Relaxed surfaces of Bi2MnHfO6 (R3)

Miller indices refer to the conventional cell with roughly a = 5.8 Å, c = 14.4 Å. A slab's termination, or an adsorbate's site, needn't be the most stable one. Unless it was free, the lattice is the bulk crystal's, which may come from another functional.

A (01-12) slab (12 Bi, 6 Hf, 6 Mn and 36 O atoms), relaxed in r2SCAN+U with the first 20 atoms held:
60
Lattice="5.8834 0 0 0 11.6088 0 0 0 25.5766" pbc="T T F"
O 5.272 3.372 11.632
O 5.272 9.176 11.632
O 2.293 5.266 11.742
O 2.293 11.07 11.742
Bi 0.136 0 12.043
Bi 3.073 2.902 12.04
Bi 0.136 5.804 12.043
Bi 3.073 8.707 12.04
O 1.297 1.548 13.179
O 1.297 7.352 13.179
O 4.147 1.292 13.255
O 4.147 7.097 13.255
Hf 2.686 0 13.81
Hf 2.686 5.804 13.81
Mn 5.696 2.902 13.858
O 3.684 4.043 13.924
O 0.766 4.795 13.945
Mn 5.696 8.707 13.858
O 3.684 9.847 13.924
O 0.766 10.6 13.945
O 5.15 2.177 7.729
O 5.15 7.982 7.729
O 2.201 0.739 7.756
O 2.201 6.544 7.756
Bi 0.086 0.156 7.929
Bi 2.92 2.746 7.912
Bi 0.086 5.96 7.929
Bi 2.92 8.551 7.912
O 4.392 4.59 9.117
O 4.392 10.395 9.117
O 1.339 3.975 9.156
O 1.339 9.78 9.156
Hf 5.557 2.969 9.65
Mn 2.744 5.749 9.697
Hf 5.557 8.773 9.65
Mn 2.744 11.554 9.697
O 0.488 1.017 9.889
O 3.527 2.015 9.861
O 0.488 6.821 9.889
O 3.527 7.82 9.861
O 2.362 0.403 15.789
O 2.362 6.207 15.789
O 5.404 2.375 15.864
O 5.404 8.179 15.864
Bi 0.2 5.715 16.096
Bi 0.2 11.52 16.096
Bi 3.003 3.033 16.256
Bi 3.003 8.837 16.256
O 1.256 4.141 17.408
O 4.244 4.445 17.394
O 1.256 9.945 17.408
O 4.244 10.25 17.394
Hf 5.642 2.722 17.753
Hf 5.643 8.526 17.753
Mn 2.776 0.122 17.868
Mn 2.776 5.926 17.868
O 0.861 1.119 18.008
O 3.79 1.891 18.028
O 0.861 6.924 18.008
O 3.79 7.696 18.028

A (10-11) slab (8 Bi, 4 Hf, 4 Mn and 24 O atoms, net moment 0.2 μB), relaxed in r2SCAN+U with the first 20 atoms held:
40
Lattice="5.8044 0 0 2.9022 5.1177 0 0 0 33.1033" pbc="T T F"
O 7.414 4.967 12.25
Bi 5.804 3.352 12.399
O 3.441 2.652 12.853
O 1.762 0.116 13.018
Hf 2.902 4.553 13.756
O 7.159 3.224 14.505
Bi 2.902 1.621 14.772
O 5.335 0.849 15.133
O 3.911 3.529 15.386
Mn 5.804 2.896 16.104
O 1.61 1.496 16.999
Bi 2.902 4.998 17.149
O 6.343 4.297 17.603
O 4.664 1.762 17.768
Hf 2.902 1.081 18.506
O 4.257 4.87 19.254
Bi 5.804 3.267 19.522
O 2.433 2.495 19.882
O 3.911 0.057 20.136
Mn 2.902 4.542 20.854
O 4.761 3.373 7.57
Bi 3.2 1.965 7.683
O 0.889 1.111 8.296
O 7.817 3.618 8.35
Hf 6.031 2.932 8.985
O 4.177 1.616 9.587
Bi 3.158 5.044 9.89
O 5.351 4.331 10.405
O 6.828 1.971 10.794
Mn 2.96 1.241 11.314
Bi 2.909 1.499 21.815
O 4.454 3.037 21.807
O 6.161 0.723 22.458
O 7.488 3.335 22.638
Hf 5.708 2.714 23.424
O 4.134 1.426 24.077
Bi 2.819 4.805 24.235
O 5.065 4.315 24.436
O 6.598 1.647 25.008
Mn 2.61 1.04 25.164

A (10-14) slab (16 Bi, 8 Hf, 8 Mn and 48 O atoms), relaxed in r2SCAN+U with the first 30 atoms held:
80
Lattice="10.0993 0 0 -3.4274 9.5 0 0 0 27.8109" pbc="T T F"
O 1.896 0.324 11.581
O 5.232 5.074 11.581
O 1.935 2.845 12.604
O 7.984 4.459 12.643
O 5.271 7.595 12.604
O 1.221 9.209 12.643
Hf 3.324 1.212 12.957
Mn -0.018 3.559 13.025
Hf 6.66 5.962 12.957
Mn 3.318 8.309 13.025
Bi 6.934 2.223 13.382
Bi 3.55 4.6 13.378
Bi 0.17 6.973 13.382
Bi -3.214 9.35 13.378
O 9.08 1.949 13.977
O 4.445 2.577 13.953
O 2.317 6.699 13.977
O -2.319 7.327 13.953
O 2.15 0.457 14.429
O 5.486 5.207 14.429
O 6.992 0.291 14.522
O 0.228 5.041 14.522
O 7.03 2.813 15.545
O 0.267 7.563 15.545
O 2.98 4.426 15.585
O 6.316 9.176 15.585
Hf 8.419 1.18 15.899
Hf 1.656 5.93 15.899
Mn 5.078 3.527 15.966
Mn -1.686 8.277 15.966
Bi 6.893 2.681 7.555
Bi 0.129 7.43 7.555
O 8.74 2.49 8.431
O 1.977 7.24 8.431
O 6.53 1.111 8.891
O 6.232 4.087 8.872
O -0.233 5.861 8.891
O -0.531 8.836 8.872
O 2.804 4.332 9.754
O 6.14 9.082 9.754
Hf 8.441 1.139 9.96
Hf 1.678 5.889 9.96
Mn 4.742 3.683 10.133
Mn -2.021 8.433 10.133
Bi 5.161 0.024 10.399
Bi -1.603 4.774 10.399
Bi 1.658 2.27 10.522
Bi 4.994 7.02 10.522
O 4.099 1.915 10.969
O 7.435 6.664 10.969
O -0.542 2.353 11.1
O 2.794 7.103 11.1
O 7.126 0.435 11.362
O 0.362 5.185 11.362
Bi -1.475 4.601 16.394
Bi 1.861 9.351 16.394
Bi 1.902 2.213 16.471
Bi 5.238 6.963 16.471
O 4.038 1.926 16.932
O 7.374 6.676 16.932
O -0.597 2.52 16.964
O 2.739 7.27 16.964
O 7.294 0.291 17.247
O 0.531 5.042 17.247
O 1.986 0.206 17.578
O 5.322 4.956 17.578
O 1.928 2.765 18.545
O 5.264 7.515 18.545
O 8.361 4.552 18.6
O 1.597 9.302 18.6
Mn 0.115 3.65 18.702
Mn 3.451 8.4 18.702
Hf 3.679 1.281 18.968
Hf 7.014 6.032 18.968
Bi 4.143 4.693 19.428
Bi -2.62 9.443 19.428
O 4.658 2.75 19.763
O -2.105 7.5 19.764
O 2.5 0.578 20.371
O 5.836 5.328 20.37

A (2-1-13) slab (12 Bi, 6 Hf, 6 Mn and 36 O atoms), relaxed in r2SCAN+U with the first 28 atoms held:
60
Lattice="5.8834 0 0 2.8633 9.6372 0 0 0 29.9377" pbc="T T F"
O 5.115 9.372 11.771
O 3.99 5.311 11.901
Mn 5.539 3.598 12.047
O 7.024 5.113 12.08
Bi 5.862 6.998 12.443
O 3.527 2.539 12.477
O 8.019 7.614 12.484
O 0.609 1.85 12.78
Hf 2.529 0.997 13.335
Bi 2.916 4.378 13.69
O 5.115 4.128 14.26
O 3.99 0.067 14.39
Mn 2.519 7.991 14.536
O 4.004 9.506 14.569
Bi 5.862 1.754 14.931
O 2.136 2.37 14.972
O 6.39 6.933 14.965
O 3.473 6.244 15.269
Hf 5.392 5.39 15.823
Bi 5.779 8.771 16.178
O 7.978 8.522 16.748
O 6.853 4.46 16.878
Mn 2.519 2.747 17.024
O 4.004 4.262 17.057
Bi 2.842 6.148 17.42
O 0.507 1.689 17.454
O 4.999 6.763 17.461
O 3.473 1 17.757
O 3.958 2.412 7.55
O 1.05 3.152 7.729
Hf 5.547 1.801 8.535
Bi 6.154 4.991 8.648
O 1.364 0.753 9.099
Bi 2.659 2.614 9.183
O 2.274 5.036 9.22
O 4.388 0.505 9.573
Mn 5.547 8.842 9.739
O 5.494 3.335 9.902
O 3.587 7.784 10.129
O 6.452 7.005 10.254
Hf 2.555 6.234 10.836
Bi 2.864 9.494 11.29
Hf 5.463 0.105 18.322
Bi 5.812 3.551 18.628
O 4.058 8.932 19.178
O 2.093 3.251 19.274
Mn 5.434 7.091 19.486
O 6.93 8.603 19.489
Bi 2.808 0.752 19.795
O 3.225 6.156 19.851
O 5.089 1.403 19.993
O 6.323 5.354 20.287
Hf 2.417 4.456 20.918
Bi 2.855 7.738 21.244
Mn 5.534 2.386 21.604
O 4.186 3.879 21.634
O 4.938 7.427 21.626
O 1.159 3.438 22.136
O 2.073 6.054 22.318
Bi 5.719 5.516 22.366
